Relaxed point defects in AgAuAs2Te2 (Cc)

Each is one defect in a periodic cell, named by the atoms that it adds and removes. Nearby atoms may have rearranged, and its site needn't be the most stable one. Unless it was free, the lattice is the bulk crystal's, which may come from another functional.

One interstitial Ag atom (Ag13As24Au12Te24), relaxed in r2SCAN+rVV10 with the lattice free:
73
Lattice="11.5364 -0.0021 -0.015 -0.0052 13.4048 -0.0047 3.3605 20.1042 11.9948" pbc="T T T"
As 5.159 1.461 0.823
As 10.948 3.694 0.835
As 5.15 5.917 0.821
As 10.912 8.137 0.808
As 10.902 12.613 0.79
As 5.047 10.263 0.92
Ag 6.931 3.265 1.529
Ag 1.179 5.516 1.525
Ag 6.94 7.7 1.5
Ag 1.117 9.969 1.503
Ag 6.865 12.137 1.474
Ag 1.111 14.463 1.483
Te 8.922 9.659 1.634
Te 3.176 2.962 1.687
Te 8.96 5.191 1.701
Te 3.196 7.465 1.694
Te 3.134 11.891 1.674
Te 8.901 14.092 1.667
Te 7.092 7.23 4.23
Te 1.294 9.5 4.224
Te 7.045 11.734 4.201
Te 1.272 14 4.208
Te 7.07 16.196 4.244
Te 1.321 18.434 4.234
Au 9.032 9.856 4.314
Au 3.302 7.63 4.382
Au 3.249 12.1 4.351
Au 9.027 14.293 4.355
Au 3.285 16.537 4.367
Au 9.067 18.737 4.387
As 10.809 16.941 4.879
As 10.729 21.498 4.94
As 4.957 10.337 4.968
As 10.753 12.555 4.967
As 4.986 14.774 4.975
As 4.989 19.252 4.988
As 9.703 23.17 6.748
As 3.901 12.038 6.791
As 9.71 14.198 6.801
As 3.964 16.407 6.813
As 9.672 18.509 6.826
As 3.978 20.889 6.824
Ag 11.503 16.783 7.419
Ag 11.663 21.497 7.412
Ag 5.717 14.576 7.504
Ag 5.74 19.069 7.515
Ag 5.651 23.653 7.484
Ag 11.469 25.809 7.488
Te 13.506 19.397 7.646
Te 7.663 21.711 7.63
Te 13.524 14.884 7.66
Te 7.68 17.054 7.736
Te 13.496 23.903 7.693
Te 7.745 26.065 7.672
Ag 9.718 20.136 8.874
Te 11.683 17.226 10.174
Te 5.858 19.571 10.243
Te 11.646 21.832 10.248
Te 5.856 24.042 10.218
Te 11.616 26.226 10.224
Te 5.837 28.447 10.241
Au 13.596 19.188 10.337
Au 7.761 21.537 10.386
Au 13.647 23.735 10.382
Au 7.845 25.914 10.364
Au 13.606 28.105 10.351
Au 7.84 30.31 10.442
As 9.616 18.606 10.978
As 3.755 20.964 10.963
As 9.545 23.245 11.013
As 3.823 25.492 11.021
As 9.557 27.667 10.98
As 3.77 29.881 10.977
